Relaxed structures from a DFT study of interstitial O in amorphous In-Ga-Zn oxide (In:Ga:Zn = 5:1:3)

They can include metastable forms and reference structures, such as a clean host or a free molecule. Learned potentials proposed many of the starting structures, and made any amorphous part.

A periodic cell (Ga8In40O97Zn24), relaxed in r2SCAN:
169
Lattice="12.8931 0 0 0 12.8931 0 0 0 12.8931" pbc="T T T"
O 7.233 10.803 0.119
O 7.655 3.069 0.177
O 4.096 10.026 0.173
O 5.826 7.896 0.335
Zn 9.287 1.941 0.422
O 11.981 8.352 0.465
In 1.484 4.749 0.701
O 8.948 8.451 0.899
In 6.241 1.62 0.994
O 4.272 2.603 0.953
O 3.342 5.823 0.965
O 12.456 2.914 1.074
In 3.795 7.873 1.177
Zn 0.545 7.686 1.437
O 8.27 0.612 1.45
O 9.582 5.603 1.532
Zn 0.994 11.782 1.617
O 6.183 5.419 1.672
O 12.716 5.78 1.657
Zn 7.115 8.825 1.655
In 10.837 9.772 1.709
Zn 4.473 11.211 1.689
In 7.961 4.239 1.936
O 5.495 12.808 1.925
Zn 2.852 1.853 2.076
O 9.671 2.885 2.144
In 7.487 11.663 2.137
In 4.409 4.359 2.208
O 1.273 0.734 2.275
In 11.2 4.357 2.281
Ga 9.379 7.229 2.266
O 2.304 3.724 2.377
Ga 12.568 1.677 2.475
O 2.011 8.065 2.534
O 5.985 10.168 2.534
O 12.586 10.696 2.571
O 2.691 11.165 2.559
O 11.258 0.449 2.83
O 9.254 10.643 2.805
O 6.439 2.845 2.859
O 4.664 7.852 3.1
O 7.872 7.769 3.22
O 10.731 8.072 3.193
In 9.252 1.113 3.398
In 6.222 6.511 3.595
In 1.45 9.784 3.733
O 3.772 1.43 3.776
O 12.435 3.041 3.751
Zn 1.214 4.125 3.866
O 7.748 5.056 3.946
Zn 5.561 0.458 4.019
O 7.423 12.822 4.018
O 4.468 5.286 4.167
O 10.748 5.366 4.166
In 2.941 7.002 4.244
In 2.72 12.531 4.195
Zn 9.303 9.273 4.319
In 5.16 9.628 4.407
In 11.659 11.888 4.369
In 12.169 6.856 4.496
O 1.159 5.872 4.591
In 7.065 3.213 4.877
O 0.278 8.596 4.865
O 0.973 11.547 4.913
O 4.567 11.639 4.918
O 9.098 2.553 4.989
O 3.144 9.102 4.956
Zn 8.912 6.011 5.103
O 7.267 9.91 5.166
O 9.792 12.819 5.182
O 10.725 10.244 5.286
Zn 10.435 3.933 5.428
O 1.765 3.291 5.587
O 5.927 7.526 5.575
In 3.659 2.338 5.738
Zn 0.112 2.371 5.676
O 12.268 0.615 5.839
O 5.755 1.776 5.796
In 8.059 11.758 5.756
O 8.922 7.76 5.956
O 2.818 0.457 6.181
O 3.123 6.664 6.394
Ga 7.277 8.517 6.381
O 6.694 4.53 6.454
In 5.04 5.807 6.493
In 12.076 9.26 6.515
Zn 2.005 5.02 6.613
O 11.757 7.055 6.604
In 10.301 1.267 6.696
O 11.542 3.07 6.787
O 9.479 5.048 6.764
Zn 2.82 8.591 6.829
In 0.922 12.539 6.911
O 3.888 3.986 7.017
In 4.184 11.835 7.111
O 6.394 12.017 7.138
O 8.532 1.918 7.734
In 9.886 7.007 7.746
O 1.082 8.669 7.7
O 4.202 9.723 7.669
O 12.427 11.072 7.66
O 8.975 11.491 7.68
In 6.487 1.203 7.799
In 8.03 4.157 8.033
O 7.089 8.955 8.117
Zn 11.893 4.258 8.21
O 0.852 5.136 8.207
O 2.264 11.626 8.237
O 1.123 1.332 8.29
O 10.901 8.822 8.421
O 4.571 0.588 8.514
In 12.85 7.058 8.493
Ga 4.692 3.985 8.687
O 5.265 5.78 8.658
O 10.989 0.849 8.751
In 10.613 10.931 8.761
In 7.295 11.011 8.878
O 6.273 3.107 8.997
O 8.321 6.172 8.984
Zn 2.862 1.231 9.079
O 11.157 5.799 9.082
In 0.987 10.211 9.137
Ga 12.591 1.49 9.347
Zn 6.882 7.46 9.361
Ga 4.301 9.623 9.469
O 7.214 0.225 9.65
O 3.296 3.268 9.675
In 9.115 1.192 9.809
O 12.541 3.261 9.921
O 8.781 3.41 10.044
In 1.521 4.428 10.161
O 2.577 6.29 10.216
O 5.503 10.914 10.208
O 0.274 8.2 10.301
O 5.1 8.16 10.332
Zn 5.332 0.214 10.441
Zn 4.462 6.296 10.372
O 8.494 9.789 10.423
O 2.686 9.857 10.4
O 12.168 10.756 10.376
O 9.652 12.046 10.443
In 9.669 5.343 10.605
O 7.668 8.657 10.897
O 3.328 0.758 11.006
O 0.018 0.81 11.136
In 6.936 3.578 11.144
Ga 1.495 7.254 11.305
O 10.385 7.24 11.438
In 11.477 9.001 11.39
O 5.122 4.71 11.484
Zn 1.749 0.083 11.615
In 11.372 12.356 11.616
O 5.778 1.756 11.677
O 7.769 5.738 11.721
O 10.36 1.415 11.828
In 3.864 2.774 11.751
O 0.541 5.786 11.899
In 5.91 9.581 11.907
In 11.993 2.849 11.951
O 1.815 3.363 12.025
Zn 8.772 11.027 11.964
O 10.815 4.514 12.155
Zn 8.603 7.448 12.216
Ga 2.47 10.043 12.21
O 1.334 11.423 12.624
Zn 6.076 6.001 12.717
Zn 11.612 6.225 12.73
O 2.043 8.29 12.72
O 10.624 10.727 12.688

A periodic cell (Ga8In40O97Zn24), relaxed in HSE06:
169
Lattice="12.8931 0 0 0 12.8931 0 0 0 12.8931" pbc="T T T"
O 7.237 10.78 0.121
O 7.654 3.072 0.194
O 4.094 10.019 0.172
O 5.812 7.884 0.344
Zn 9.272 1.922 0.436
O 11.991 8.386 0.483
In 1.432 4.738 0.676
O 3.264 5.879 0.942
O 8.948 8.435 0.898
In 6.258 1.628 1.017
O 4.313 2.646 0.996
O 12.417 2.933 1.027
In 3.783 7.905 1.179
Zn 0.554 7.673 1.432
O 8.287 0.578 1.452
O 9.557 5.576 1.569
O 12.684 5.78 1.616
Zn 1.002 11.795 1.63
O 6.162 5.349 1.69
Zn 7.113 8.816 1.664
In 10.846 9.783 1.717
Zn 4.474 11.219 1.687
O 5.505 12.815 1.917
In 7.963 4.193 1.987
Zn 2.858 1.867 2.091
O 9.693 2.87 2.148
In 4.3 4.457 2.144
In 7.488 11.651 2.137
O 1.25 0.773 2.171
O 2.266 3.735 2.341
In 11.19 4.362 2.293
Ga 9.371 7.222 2.258
Ga 12.553 1.691 2.429
O 2.01 8.105 2.531
O 5.98 10.173 2.535
O 12.582 10.713 2.581
O 2.699 11.186 2.584
O 9.24 10.607 2.787
O 11.255 0.472 2.861
O 6.638 2.685 2.923
O 4.663 7.852 3.095
O 7.849 7.726 3.203
O 10.72 8.064 3.191
In 9.228 1.116 3.407
In 6.199 6.488 3.588
O 12.452 3.05 3.712
In 1.44 9.8 3.74
O 3.76 1.417 3.786
Zn 1.222 4.143 3.866
Zn 5.602 0.514 3.996
O 7.714 5.042 3.969
O 7.439 12.781 4.02
O 4.427 5.295 4.117
O 10.757 5.375 4.17
In 2.934 7.023 4.239
In 2.769 12.504 4.237
Zn 9.336 9.277 4.32
In 5.158 9.635 4.399
In 11.665 11.92 4.385
O 1.151 5.908 4.532
In 12.166 6.87 4.501
In 7.096 3.2 4.923
O 0.265 8.613 4.859
O 0.986 11.572 4.906
O 9.123 2.551 5.005
O 3.146 9.101 4.951
O 4.578 11.622 4.953
Zn 8.902 6.028 5.077
O 7.249 9.909 5.17
O 9.782 12.828 5.207
O 10.754 10.263 5.275
Zn 10.43 3.958 5.447
Zn 0.094 2.382 5.634
O 1.765 3.299 5.581
O 5.939 7.488 5.575
In 3.654 2.33 5.739
O 5.75 1.778 5.807
In 8.056 11.75 5.766
O 12.275 0.619 5.857
O 8.922 7.771 5.945
O 2.829 0.462 6.2
O 3.128 6.652 6.376
Ga 7.271 8.512 6.368
O 6.664 4.503 6.48
In 5.038 5.806 6.504
In 12.078 9.264 6.511
Zn 2.028 5.003 6.641
O 11.761 7.053 6.594
In 10.301 1.293 6.692
O 11.55 3.087 6.782
O 9.434 5.057 6.752
Zn 2.824 8.589 6.832
In 0.924 12.536 6.915
O 3.889 3.974 7.011
In 4.186 11.824 7.128
O 6.398 12.024 7.148
O 8.518 1.916 7.73
In 9.887 6.993 7.715
O 1.072 8.655 7.698
O 4.208 9.713 7.686
O 12.416 11.068 7.668
O 8.963 11.441 7.68
In 6.479 1.196 7.808
In 8.015 4.157 8.042
O 7.081 8.957 8.1
Zn 11.929 4.246 8.23
O 0.866 5.152 8.233
O 2.257 11.567 8.178
O 1.135 1.277 8.338
O 10.897 8.805 8.382
O 4.574 0.566 8.536
In 12.829 7.06 8.491
O 10.979 0.912 8.749
Ga 4.7 3.973 8.678
O 5.252 5.765 8.653
In 10.6 10.887 8.751
In 7.283 11.007 8.871
O 6.269 3.094 9.004
O 8.325 6.183 8.968
Zn 2.885 1.26 9.114
O 11.144 5.796 9.056
In 0.985 10.198 9.12
Ga 12.595 1.485 9.363
Zn 6.897 7.484 9.36
Ga 4.305 9.617 9.481
O 7.222 0.221 9.65
O 3.312 3.274 9.681
In 9.109 1.186 9.789
O 12.573 3.254 9.944
O 8.762 3.421 10.035
In 1.545 4.429 10.18
O 2.594 6.278 10.242
O 5.511 10.898 10.22
O 0.278 8.185 10.295
O 5.107 8.157 10.343
Zn 4.477 6.285 10.376
O 8.466 9.79 10.417
O 2.683 9.867 10.391
O 12.17 10.73 10.37
O 9.666 12.033 10.408
Zn 5.34 0.22 10.456
In 9.65 5.37 10.574
O 7.673 8.681 10.89
O 3.323 0.784 11.044
O 12.88 0.806 11.153
In 6.947 3.571 11.16
Ga 1.505 7.251 11.302
O 10.41 7.262 11.425
In 11.522 9.005 11.422
O 5.152 4.707 11.502
In 11.357 12.344 11.583
Zn 1.733 0.127 11.66
O 5.787 1.759 11.701
O 7.782 5.761 11.705
O 10.317 1.401 11.808
In 3.897 2.787 11.774
In 11.897 2.848 11.926
O 0.537 5.786 11.879
In 5.911 9.569 11.916
O 1.884 3.393 12.03
Zn 8.78 11.01 11.961
O 10.78 4.534 12.104
Zn 8.627 7.468 12.196
Ga 2.472 10.052 12.199
O 1.362 11.434 12.635
Zn 6.126 5.99 12.746
Zn 11.611 6.213 12.7
O 2.038 8.303 12.705
O 10.632 10.74 12.687

A periodic cell (Ga8In40O97Zn24, charge -1, net moment 1 μB), relaxed in r2SCAN:
169
Lattice="12.8931 0 0 0 12.8931 0 0 0 12.8931" pbc="T T T"
O 7.689 3.08 0.157
O 4.186 10.021 0.152
O 7.304 10.804 0.164
Zn 9.303 1.917 0.377
O 5.875 7.894 0.366
O 12.053 8.32 0.474
In 1.456 4.703 0.656
O 12.218 0.168 0.771
O 3.313 5.874 0.907
In 6.291 1.62 0.99
O 4.356 2.657 0.962
O 12.594 3.007 0.971
O 9.004 8.392 0.99
In 3.836 7.909 1.165
O 8.312 0.601 1.428
Zn 0.614 7.667 1.437
Zn 0.85 11.829 1.52
O 9.632 5.565 1.579
O 12.761 5.79 1.618
O 6.218 5.376 1.676
Zn 7.169 8.837 1.682
In 10.835 9.701 1.711
Zn 4.475 11.211 1.694
In 8.033 4.209 1.942
O 5.517 12.807 1.892
Zn 2.939 1.889 2.076
O 9.764 2.843 2.08
In 4.355 4.473 2.134
In 7.533 11.657 2.124
Ga 12.635 1.57 2.219
O 2.338 3.751 2.349
In 11.293 4.314 2.276
O 1.427 0.733 2.413
Ga 9.388 7.155 2.369
O 2.058 8.076 2.535
O 6.009 10.177 2.547
O 2.678 11.154 2.514
O 12.57 10.646 2.605
O 9.284 10.629 2.838
O 11.265 0.459 2.895
O 6.709 2.717 2.868
O 4.686 7.856 3.103
O 7.877 7.782 3.273
O 10.732 8.049 3.261
In 9.215 1.163 3.379
O 12.526 2.914 3.594
In 6.235 6.516 3.573
In 1.457 9.806 3.702
O 3.875 1.46 3.764
Zn 1.198 4.112 3.823
O 7.779 5.07 3.945
Zn 5.582 0.429 3.982
O 7.438 12.814 4.01
O 4.499 5.298 4.145
O 10.96 5.279 4.129
In 2.682 12.584 4.099
In 2.951 7.029 4.245
Zn 9.303 9.243 4.342
In 5.175 9.648 4.406
In 11.662 11.847 4.379
In 12.188 6.866 4.524
O 1.196 5.857 4.586
In 7.089 3.224 4.879
O 0.317 8.603 4.879
O 0.978 11.549 4.907
O 4.563 11.664 4.877
O 9.13 2.595 5.002
O 3.165 9.124 4.951
O 9.808 12.856 5.144
O 7.281 9.93 5.201
O 10.701 10.237 5.349
Zn 10.408 4.046 5.438
Zn 0.058 2.359 5.518
Zn 8.41 5.926 5.525
O 1.748 3.276 5.554
O 5.945 7.566 5.623
In 3.657 2.353 5.691
In 8.116 11.769 5.739
O 12.261 0.601 5.839
O 5.787 1.864 5.826
O 2.832 0.469 6.119
O 8.85 7.73 6.075
O 6.85 4.727 6.408
O 3.121 6.689 6.388
Zn 1.993 5.022 6.539
In 5.037 5.85 6.512
Ga 7.256 8.593 6.471
In 12.125 9.288 6.538
O 11.797 7.105 6.643
In 10.31 1.315 6.667
O 11.565 3.095 6.739
Zn 2.858 8.632 6.825
O 3.933 3.994 6.944
O 9.535 5.053 6.885
In 0.959 12.56 6.877
In 4.204 11.862 7.057
O 6.425 12.085 7.09
O 4.295 9.736 7.637
O 1.131 8.7 7.711
O 12.496 11.092 7.664
O 9.023 11.578 7.688
In 6.501 1.255 7.785
O 8.562 1.954 7.752
In 9.961 7.074 7.799
In 8.04 4.194 8.113
Zn 11.92 4.272 8.183
O 0.904 5.139 8.187
O 7.195 9.124 8.2
O 2.322 11.634 8.197
O 1.138 1.308 8.283
O 4.592 0.593 8.5
In 0.049 7.06 8.504
O 10.912 8.91 8.479
O 5.229 5.724 8.623
O 10.987 0.782 8.723
Ga 4.662 3.965 8.652
In 10.705 11.05 8.775
In 7.308 11.16 8.842
O 6.279 3.131 8.954
O 8.375 6.295 9.031
Zn 2.867 1.194 9.083
O 11.23 5.829 9.096
In 1.057 10.247 9.16
Ga 12.589 1.468 9.317
Ga 4.428 9.634 9.44
O 7.23 0.285 9.645
O 3.304 3.235 9.644
Zn 7.234 7.765 9.616
In 9.144 1.166 9.807
O 12.547 3.255 9.876
O 8.782 3.481 10.048
In 1.552 4.431 10.145
O 2.675 6.282 10.221
O 5.57 10.969 10.199
Zn 4.581 6.339 10.33
O 0.377 8.216 10.297
O 5.28 8.191 10.315
Zn 5.314 0.213 10.441
O 2.803 9.827 10.354
O 12.254 10.822 10.418
O 9.609 11.878 10.472
In 9.709 5.398 10.628
O 3.327 0.75 11.014
O 7.921 9.046 11.013
O 12.872 0.826 11.082
In 6.957 3.594 11.145
Ga 1.587 7.24 11.306
O 10.45 7.275 11.438
In 11.603 9.008 11.391
O 5.184 4.731 11.484
Zn 1.695 0.119 11.6
O 10.269 1.421 11.694
O 5.803 1.759 11.659
In 3.908 2.774 11.738
O 7.834 5.847 11.731
O 0.58 5.779 11.836
In 11.346 12.342 11.806
In 11.958 2.804 11.899
In 6.016 9.587 11.92
Zn 8.784 10.688 11.856
O 1.9 3.365 11.987
O 10.847 4.517 12.142
Zn 8.661 7.6 12.184
Ga 2.575 10.053 12.166
O 10.596 10.54 12.64
O 1.453 11.408 12.579
Zn 6.163 6.023 12.726
Zn 11.653 6.231 12.734
O 2.113 8.311 12.699

A periodic cell (Ga8In40O97Zn24, charge -1, net moment 1 μB), relaxed in HSE06:
169
Lattice="12.8931 0 0 0 12.8931 0 0 0 12.8931" pbc="T T T"
O 4.196 10.027 0.146
O 7.679 3.086 0.174
O 7.311 10.782 0.18
Zn 9.286 1.909 0.391
O 5.873 7.899 0.371
O 12.074 8.338 0.494
In 1.468 4.705 0.646
O 12.208 0.149 0.721
O 3.304 5.893 0.915
In 6.289 1.637 1.016
O 4.361 2.669 0.969
O 12.552 2.971 0.956
O 9.029 8.387 0.993
In 3.843 7.916 1.169
Zn 0.626 7.64 1.443
O 8.306 0.604 1.452
Zn 0.882 11.816 1.537
O 9.624 5.547 1.61
O 12.762 5.766 1.584
O 6.219 5.367 1.68
Zn 7.186 8.854 1.683
In 10.843 9.705 1.719
Zn 4.482 11.221 1.686
O 5.52 12.822 1.894
In 8.031 4.199 1.971
Zn 2.932 1.9 2.092
O 9.761 2.842 2.091
In 4.347 4.492 2.117
In 7.535 11.667 2.13
Ga 12.616 1.568 2.245
O 2.337 3.763 2.334
In 11.293 4.305 2.278
O 1.409 0.733 2.389
Ga 9.391 7.153 2.367
O 2.066 8.093 2.536
O 2.691 11.159 2.542
O 6.012 10.198 2.551
O 12.576 10.651 2.601
O 9.269 10.606 2.822
O 11.264 0.454 2.906
O 6.706 2.721 2.881
O 4.695 7.877 3.103
O 7.871 7.768 3.255
O 10.735 8.039 3.262
In 9.248 1.15 3.393
O 12.544 2.927 3.587
In 6.226 6.52 3.558
In 1.453 9.809 3.71
O 3.853 1.45 3.777
Zn 1.215 4.126 3.824
Zn 5.585 0.427 3.991
O 7.753 5.068 3.962
O 7.449 12.809 4.013
O 4.483 5.321 4.11
O 11.008 5.266 4.124
In 2.681 12.582 4.116
In 2.964 7.041 4.239
Zn 9.334 9.24 4.338
In 5.166 9.676 4.39
In 11.666 11.88 4.388
In 12.198 6.863 4.533
O 1.209 5.881 4.565
In 7.095 3.212 4.884
O 0.31 8.608 4.873
O 3.174 9.125 4.95
O 0.975 11.561 4.901
O 4.551 11.672 4.893
O 9.127 2.594 4.994
O 7.238 9.942 5.216
O 9.796 12.86 5.19
O 10.73 10.251 5.328
Zn 10.387 4.066 5.435
Zn 0.045 2.377 5.511
O 1.749 3.287 5.557
Zn 8.333 5.943 5.553
O 5.983 7.508 5.63
In 3.646 2.345 5.694
In 8.105 11.771 5.745
O 5.779 1.867 5.826
O 12.266 0.612 5.858
O 2.821 0.475 6.129
O 8.843 7.745 6.074
O 6.829 4.69 6.421
O 3.137 6.687 6.375
Zn 2 5.03 6.547
In 5.036 5.837 6.511
Ga 7.246 8.597 6.468
In 12.125 9.286 6.526
O 11.8 7.099 6.632
In 10.313 1.335 6.674
O 11.553 3.112 6.737
Zn 2.861 8.63 6.828
O 3.935 3.982 6.939
O 9.496 5.057 6.871
In 0.947 12.553 6.882
In 4.189 11.861 7.062
O 6.419 12.102 7.086
O 1.119 8.685 7.709
O 4.293 9.743 7.652
O 12.476 11.082 7.668
O 9.003 11.521 7.692
In 6.491 1.256 7.782
O 8.552 1.95 7.752
In 9.96 7.054 7.768
In 8.033 4.184 8.114
O 2.303 11.585 8.145
Zn 11.949 4.262 8.199
O 0.91 5.159 8.208
O 7.169 9.128 8.194
O 1.139 1.263 8.319
O 10.914 8.883 8.432
O 4.59 0.579 8.501
In 0.02 7.066 8.505
Ga 4.668 3.961 8.643
O 5.224 5.715 8.612
O 10.976 0.828 8.73
In 10.682 10.988 8.76
In 7.278 11.16 8.82
O 6.274 3.119 8.949
O 8.383 6.303 9.018
Zn 2.884 1.235 9.096
O 11.216 5.823 9.076
In 1.05 10.232 9.14
Ga 12.589 1.462 9.334
Ga 4.429 9.637 9.451
O 7.236 0.279 9.634
O 3.312 3.248 9.647
Zn 7.247 7.781 9.611
In 9.137 1.158 9.792
O 12.576 3.246 9.898
O 8.759 3.493 10.045
In 1.567 4.44 10.159
O 2.69 6.274 10.236
O 5.58 10.963 10.207
Zn 4.594 6.336 10.321
O 0.381 8.201 10.295
O 5.277 8.198 10.325
O 2.796 9.849 10.347
Zn 5.319 0.22 10.444
O 12.252 10.788 10.406
O 9.621 11.858 10.452
In 9.696 5.419 10.61
O 3.325 0.774 11.023
O 7.922 9.046 11.019
O 12.853 0.811 11.096
In 6.961 3.58 11.157
Ga 1.603 7.243 11.3
O 10.483 7.284 11.431
In 11.643 9.006 11.431
O 5.213 4.729 11.484
Zn 1.696 0.127 11.606
O 10.242 1.411 11.687
O 5.808 1.763 11.669
In 3.928 2.783 11.745
O 7.854 5.874 11.72
In 11.325 12.321 11.748
O 0.601 5.781 11.829
In 11.909 2.8 11.893
In 6.025 9.58 11.925
Zn 8.792 10.671 11.865
O 1.939 3.39 11.992
O 10.836 4.524 12.099
Zn 8.695 7.612 12.181
Ga 2.588 10.056 12.16
O 10.61 10.542 12.64
O 1.487 11.418 12.592
Zn 6.202 6.026 12.737
Zn 11.673 6.212 12.704
O 2.135 8.314 12.685

A periodic cell (Ga8In40O97Zn24, charge -2), relaxed in r2SCAN:
169
Lattice="12.8931 0 0 0 12.8931 0 0 0 12.8931" pbc="T T T"
O 7.61 3.093 0.133
O 4.235 10.029 0.14
O 7.328 10.89 0.158
Zn 9.259 1.958 0.381
O 5.929 7.93 0.372
O 12.718 0.283 0.499
O 12.086 8.39 0.538
In 1.5 4.715 0.657
O 4.276 2.596 0.914
O 3.371 5.827 0.933
In 6.231 1.617 1.008
O 12.509 3.004 0.965
O 9.044 8.47 1.017
In 3.887 7.864 1.149
Zn 0.652 7.656 1.421
O 8.249 0.663 1.462
O 9.623 5.578 1.54
Zn 0.894 11.778 1.512
O 6.244 5.446 1.644
O 12.771 5.793 1.571
Zn 7.184 8.836 1.711
Zn 4.476 11.197 1.692
In 10.845 9.754 1.758
In 7.999 4.239 1.933
O 5.494 12.802 1.927
Ga 12.605 1.473 2.127
Zn 2.9 1.878 2.128
O 9.677 2.879 2.093
In 4.451 4.387 2.143
In 7.528 11.685 2.147
In 11.287 4.292 2.242
Ga 9.419 7.166 2.347
O 2.371 3.757 2.351
O 2.09 8.064 2.526
O 2.692 11.137 2.53
O 1.423 0.72 2.552
O 6.029 10.186 2.554
O 12.583 10.678 2.637
O 6.439 2.887 2.826
O 11.228 0.462 2.893
O 9.271 10.66 2.882
O 4.711 7.866 3.097
O 7.903 7.769 3.267
O 10.74 8.058 3.272
In 9.28 1.139 3.395
O 12.518 2.9 3.541
In 6.245 6.52 3.573
In 1.467 9.79 3.703
O 3.87 1.452 3.804
Zn 1.183 4.083 3.793
O 7.771 5.051 3.947
Zn 5.555 0.401 4.019
O 7.427 12.85 4.035
O 4.517 5.301 4.142
O 10.951 5.281 4.083
In 2.668 12.569 4.118
In 2.964 7.001 4.22
Zn 9.317 9.237 4.367
In 5.178 9.639 4.405
In 11.659 11.897 4.372
In 12.193 6.852 4.51
O 1.197 5.835 4.558
In 7.035 3.201 4.857
O 0.348 8.572 4.875
O 3.177 9.102 4.946
O 4.572 11.645 4.895
O 9.085 2.597 4.98
O 0.993 11.508 4.956
O 7.259 9.922 5.228
O 9.778 12.848 5.212
O 10.738 10.245 5.326
Zn 0.021 2.353 5.439
Zn 10.376 4.056 5.387
O 1.727 3.26 5.539
Zn 8.373 5.918 5.532
O 5.951 7.533 5.627
In 3.618 2.322 5.737
O 12.251 0.603 5.828
In 8.098 11.763 5.767
O 5.766 1.842 5.864
O 8.837 7.734 6.056
O 2.856 0.412 6.151
O 6.834 4.696 6.4
O 3.115 6.671 6.368
Zn 1.954 5.02 6.514
In 5.022 5.818 6.508
Ga 7.237 8.576 6.493
In 12.155 9.303 6.515
O 11.8 7.096 6.614
In 10.284 1.36 6.656
O 11.557 3.126 6.689
Zn 2.841 8.6 6.809
O 9.522 5.038 6.86
In 0.943 12.567 6.873
O 3.895 3.979 6.959
In 4.231 11.843 7.077
O 6.435 12.057 7.14
O 4.252 9.737 7.642
O 1.133 8.728 7.715
O 12.52 11.097 7.68
O 9.021 11.458 7.714
In 6.484 1.222 7.825
O 8.529 1.97 7.764
In 9.963 7.072 7.758
In 8.02 4.188 8.112
Zn 11.905 4.329 8.126
O 1.16 1.351 8.2
O 0.888 5.202 8.164
O 7.126 9.06 8.229
O 2.317 11.726 8.322
O 10.96 8.892 8.428
In 0.001 7.113 8.521
O 4.574 0.532 8.589
O 5.237 5.689 8.613
O 10.96 0.845 8.654
Ga 4.61 3.944 8.669
In 10.732 11.03 8.793
O 6.231 3.092 8.946
In 7.343 11.088 8.9
O 8.381 6.283 8.97
O 11.203 5.858 9.085
Zn 2.709 0.716 9.2
Ga 12.582 1.55 9.185
In 1.076 10.252 9.2
Ga 4.47 9.569 9.435
O 7.266 0.257 9.671
O 3.297 3.273 9.727
Zn 7.266 7.71 9.698
In 9.176 1.169 9.823
O 12.534 3.322 9.797
O 8.713 3.505 10.078
In 1.543 4.443 10.114
O 2.721 6.273 10.192
O 5.563 10.949 10.203
Zn 4.631 6.297 10.345
O 0.412 8.24 10.315
O 2.841 9.731 10.33
Zn 5.328 0.129 10.445
O 5.327 8.164 10.35
O 12.264 10.825 10.421
O 9.692 11.944 10.479
In 9.668 5.45 10.634
O 12.81 0.888 10.891
O 7.977 9.226 10.932
O 3.093 0.647 11.138
In 6.842 3.427 11.086
Ga 1.652 7.246 11.271
O 10.54 7.337 11.438
O 5.269 4.755 11.499
In 11.698 9.075 11.486
O 7.866 6.19 11.617
O 10.262 1.455 11.74
O 5.704 1.655 11.657
In 3.755 2.613 11.722
In 12.015 2.809 11.848
O 0.628 5.8 11.816
In 11.435 12.413 11.832
In 6.07 9.617 11.933
Zn 8.83 10.83 11.881
Zn 1.428 0.239 11.991
O 1.767 3.329 11.988
O 10.86 4.528 12.076
Ga 2.635 10.021 12.138
Zn 8.782 7.819 12.151
O 1.431 11.254 12.564
Zn 6.267 6.053 12.684
Zn 11.698 6.212 12.683
O 2.189 8.264 12.693
O 10.635 10.638 12.695
